Relaxed point defects in Mg2Ti3O8 (P63mc)

Each is one defect in a periodic cell, named by the atoms that it adds and removes. Nearby atoms may have rearranged, and its site needn't be the most stable one. Unless it was free, the lattice is the bulk crystal's, which may come from another functional.

One interstitial Ni atom (Mg12NiO48Ti18, charge +3, atomic moments summing to 1 μB), loosely relaxed in r2SCAN:
79
Lattice="-8.8731 -5.1229 0 0 -10.2458 0 -5.9154 0 9.3406" pbc="T T T"
Mg -2.999 -1.73 0.015
O -7.271 -12.89 0.354
O -5.92 -4.986 0.368
O -2.953 -10.076 0.473
O -8.887 -10.025 0.466
O -4.261 -7.804 0.458
O -1.608 -7.799 0.502
O -7.561 -7.733 0.509
O -8.933 -5.166 0.531
O -4.632 -2.683 0.488
O -1.334 -2.635 0.498
O -5.933 -10.243 0.613
O -2.964 -5.128 0.622
Ti -7.417 -4.286 1.205
Ti -7.371 -9.425 1.615
Ti -4.514 -9.402 1.618
Ti -1.515 -9.441 1.58
Ti -8.942 -6.828 1.626
Ti -2.988 -6.79 1.605
Ti -1.53 -4.331 1.634
Ti -5.913 -11.939 1.686
Ti -4.426 -4.271 1.702
O -7.398 -11.097 2.526
O -4.487 -11.097 2.547
O -4.431 -5.984 2.536
O -8.782 -13.801 2.615
O -10.381 -11.1 2.553
O -5.924 -8.569 2.56
O -10.326 -5.954 2.565
O -7.471 -5.833 2.627
O -6.034 -3.483 2.563
O -2.98 -3.466 2.568
O -2.959 -8.554 2.655
O -8.881 -8.532 2.674
Mg -8.865 -11.976 3.637
Mg -5.929 -6.817 3.64
Mg -2.969 -1.708 3.63
Ni -7.583 -4.379 3.83
Mg -8.838 -8.544 4.643
Mg -2.941 -8.509 4.623
O -6.22 -5.195 4.931
O -7.611 -2.797 4.925
O -8.78 -10.468 5.138
O -10.498 -7.592 5.099
O -4.581 -7.502 5.136
O -11.828 -5.294 5.106
O -4.227 -2.436 5.103
O -10.187 -12.693 5.169
O -7.214 -7.598 5.174
O -8.892 -5.142 5.235
O -11.792 -10.278 5.262
O -5.926 -10.193 5.28
Mg -5.858 -3.379 5.654
Ti -10.319 -11.036 6.229
Ti -11.783 -8.545 6.195
Ti -5.843 -8.536 6.241
Ti -10.318 -5.967 6.242
Ti -4.415 -0.804 6.204
Ti -7.435 -6.009 6.346
Ti -8.913 -3.429 6.347
Ti -7.351 -10.938 6.381
Ti -4.281 -6.008 6.359
O -4.523 -4.24 7.045
O -5.939 -1.793 7.05
O -13.291 -14.505 7.171
O -10.341 -9.382 7.164
O -8.891 -6.788 7.22
O -10.314 -4.309 7.202
O -7.373 -4.253 7.174
O -8.825 -11.958 7.322
O -11.79 -11.865 7.271
O -7.31 -9.39 7.286
O -11.828 -6.84 7.284
O -5.893 -6.772 7.307
Mg -11.761 -13.648 8.307
Mg -8.883 -8.535 8.367
Mg -5.926 -3.387 8.435
Mg -11.809 -6.887 9.273
Mg -5.947 -6.779 9.318

One interstitial Ni atom (Mg32NiO128Ti48), relaxed in r2SCAN:
209
Lattice="0 -10.2458 -9.3406 0 -10.2458 9.3406 -11.8308 0 -9.3406" pbc="T T T"
Ti -11.815 -11.936 -17.013
O -10.38 -11.079 -16.107
Mg -8.871 -8.538 -13.985
O -10.184 -12.711 -13.537
O -8.875 -10.44 -13.536
O -10.519 -7.591 -13.536
O -5.921 -10.246 -13.405
Ti -8.873 -13.701 -12.388
Ti -10.384 -11.084 -12.39
Ti -7.361 -11.083 -12.39
Ti -5.916 -8.579 -12.392
Ti -10.317 -5.96 -12.388
O -10.327 -14.53 -11.464
O -5.917 -11.927 -11.466
O -10.377 -9.41 -11.461
O -7.373 -9.408 -11.464
O -4.472 -9.412 -11.46
O -8.87 -6.808 -11.465
O -10.318 -4.294 -11.457
O -8.874 -11.955 -11.332
Mg -5.912 -13.66 -10.336
Mg -8.873 -8.539 -10.334
Mg -8.874 -11.952 -9.336
Mg -2.956 -11.951 -9.347
Mg -5.917 -6.827 -9.337
O -10.191 -18.031 -8.853
O -5.915 -15.174 -8.87
O -10.519 -12.903 -8.873
O -7.227 -12.901 -8.873
O -4.599 -12.9 -8.87
O -8.872 -10.053 -8.87
O -2.949 -10.053 -8.852
O -10.183 -7.778 -8.87
O -7.56 -7.779 -8.87
O -4.276 -7.778 -8.859
O -11.829 -4.934 -8.86
O -5.917 -4.928 -8.871
O -10.522 -2.646 -8.855
O -8.873 -15.368 -8.734
O -5.913 -10.242 -8.733
O 0.001 -10.242 -8.722
O -8.873 -5.119 -8.733
Ti -10.372 -19.629 -7.668
Ti -8.867 -17.025 -7.715
Ti -10.323 -14.53 -7.726
Ti -7.425 -14.526 -7.725
Ti -4.406 -14.534 -7.722
Ti -5.912 -11.916 -7.726
Ti -10.387 -9.408 -7.722
Ti -7.368 -9.413 -7.724
Ti -4.482 -9.407 -7.712
Ti -1.474 -9.41 -7.67
Ti -8.868 -6.794 -7.725
Ti -2.952 -6.785 -7.719
Ti -10.313 -4.295 -7.717
Ti -7.424 -4.284 -7.722
O -10.325 -16.202 -6.791
O -7.418 -16.202 -6.791
O -4.413 -16.208 -6.797
O -8.873 -13.686 -6.803
O -2.961 -13.69 -6.79
O -10.374 -11.085 -6.802
O -7.369 -11.087 -6.802
O -4.464 -11.084 -6.79
O -1.448 -11.083 -6.767
O -5.92 -8.567 -6.788
O -0.002 -8.57 -6.765
O -10.323 -5.96 -6.793
O -7.416 -5.961 -6.799
O -4.412 -5.958 -6.794
O -8.871 -3.445 -6.791
O -5.915 -13.659 -6.666
O -8.872 -8.536 -6.667
O -11.829 -3.416 -6.651
O -5.916 -3.412 -6.666
O -8.871 -18.778 -6.649
O -2.962 -8.534 -6.648
Mg -5.914 -17.077 -5.658
Mg -8.865 -11.958 -5.668
Mg -2.963 -11.956 -5.653
Mg -5.915 -6.828 -5.658
Mg 0 -6.824 -5.652
Mg -8.868 -1.71 -5.653
Mg -5.911 -13.664 -4.665
Mg -8.868 -8.536 -4.667
Mg -5.92 -3.418 -4.665
Mg 0 -13.659 -4.647
Mg -2.96 -8.538 -4.644
O -7.226 -17.834 -4.199
O -4.603 -17.834 -4.197
O -5.915 -15.562 -4.2
O 0 -15.556 -4.2
O -10.174 -12.73 -4.22
O -7.553 -12.717 -4.202
O -4.27 -12.711 -4.197
O -1.646 -12.711 -4.196
O -8.853 -10.441 -4.221
O -2.957 -10.44 -4.195
O -10.509 -7.572 -4.219
O -7.227 -7.588 -4.196
O -4.605 -7.588 -4.199
O -1.311 -7.591 -4.195
O -5.915 -5.316 -4.199
O 0.001 -5.317 -4.194
O -7.561 -2.466 -4.198
O -4.278 -2.471 -4.203
O -8.872 -15.375 -4.063
O -2.961 -15.366 -4.063
O -5.91 -10.246 -4.064
O 0 -10.247 -4.059
O -8.869 -5.12 -4.063
O -2.958 -5.129 -4.064
Ti -7.426 -16.205 -3.052
Ti -4.404 -16.203 -3.052
Ti -1.511 -16.207 -3.056
Ti -8.872 -13.7 -3.056
Ti -10.38 -11.086 -3.095
Ti -7.363 -11.083 -3.058
Ti -5.914 -8.579 -3.051
Ti -10.32 -5.961 -3.056
Ti -7.427 -5.957 -3.05
Ti -4.405 -5.958 -3.051
Ti -2.958 -3.454 -3.058
Ti -4.469 -0.838 -3.058
Ti -2.958 -13.701 -3.047
Ti -4.471 -11.083 -3.048
Ti -1.447 -11.083 -3.049
Ti 0 -8.578 -3.049
Ti -1.514 -5.961 -3.048
O -2.962 -17.04 -2.12
O -7.418 -14.534 -2.124
O -4.413 -14.53 -2.121
O -1.504 -14.531 -2.124
O -5.914 -11.927 -2.125
O 0 -11.93 -2.124
O -10.29 -9.36 -2.141
O -7.36 -9.411 -2.119
O -4.459 -9.408 -2.123
O -1.454 -9.409 -2.12
O -8.87 -6.794 -2.12
O -2.96 -6.808 -2.125
O -7.418 -4.284 -2.12
O -4.413 -4.288 -2.125
O -1.512 -4.294 -2.118
O -5.915 -17.079 -1.993
O 0 -17.075 -2.004
O -8.869 -11.958 -2.006
O -2.957 -11.956 -1.991
O -5.915 -6.833 -1.992
O 0 -6.835 -1.99
O -2.962 -1.713 -2.006
Mg -2.994 -18.764 -0.975
Mg -5.918 -13.66 -0.995
Mg -0.001 -13.664 -0.995
Mg -8.837 -8.519 -0.976
Mg -2.958 -8.539 -0.992
Mg -0.001 -3.457 -0.976
Mg -0.001 -17.078 -0.004
Mg -2.959 -11.952 0.006
Mg -8.875 -11.949 -0.006
Mg -5.913 -6.827 0.004
Mg 0 -6.833 0.007
O -1.643 -18.028 0.486
O -0.001 -15.179 0.471
O -7.231 -12.9 0.47
O -4.605 -12.902 0.469
O -1.313 -12.903 0.469
O -8.878 -10.053 0.487
O -2.959 -10.052 0.471
O -7.557 -7.774 0.481
O -4.271 -7.779 0.47
O -1.647 -7.778 0.47
O -1.311 -2.651 0.484
O -2.957 -15.37 0.607
O -5.92 -10.241 0.607
O 0 -10.242 0.604
O -2.957 -5.117 0.607
Ti -4.406 -14.533 1.617
Ti -1.511 -14.528 1.617
Ti -5.915 -11.915 1.615
Ti 0 -11.912 1.615
Ti -7.36 -9.417 1.622
Ti -4.469 -9.407 1.619
Ti -1.448 -9.41 1.616
Ti -2.957 -6.793 1.617
Ti -1.52 -4.282 1.62
O -2.96 -13.688 2.539
O -4.462 -11.085 2.539
O -1.456 -11.086 2.539
O -5.913 -8.566 2.547
O -0.001 -8.562 2.54
O -1.506 -5.96 2.542
O -1.504 -16.202 2.551
O -7.366 -11.085 2.551
O -0.001 -13.66 2.672
O -2.959 -8.536 2.674
Mg -2.966 -11.958 3.672
Mg -0.001 -6.822 3.674
Mg 0 -13.668 4.672
Mg -2.962 -8.537 4.673
O -1.656 -12.731 5.12
O -2.978 -10.441 5.12
O -1.322 -7.572 5.122
O 0 -10.247 5.218
Ti -1.453 -11.087 6.247
Ti 0 -8.571 6.249
O 0 -12.029 7.196
O -1.542 -9.36 7.199
Ni -0.002 -10.251 8.054
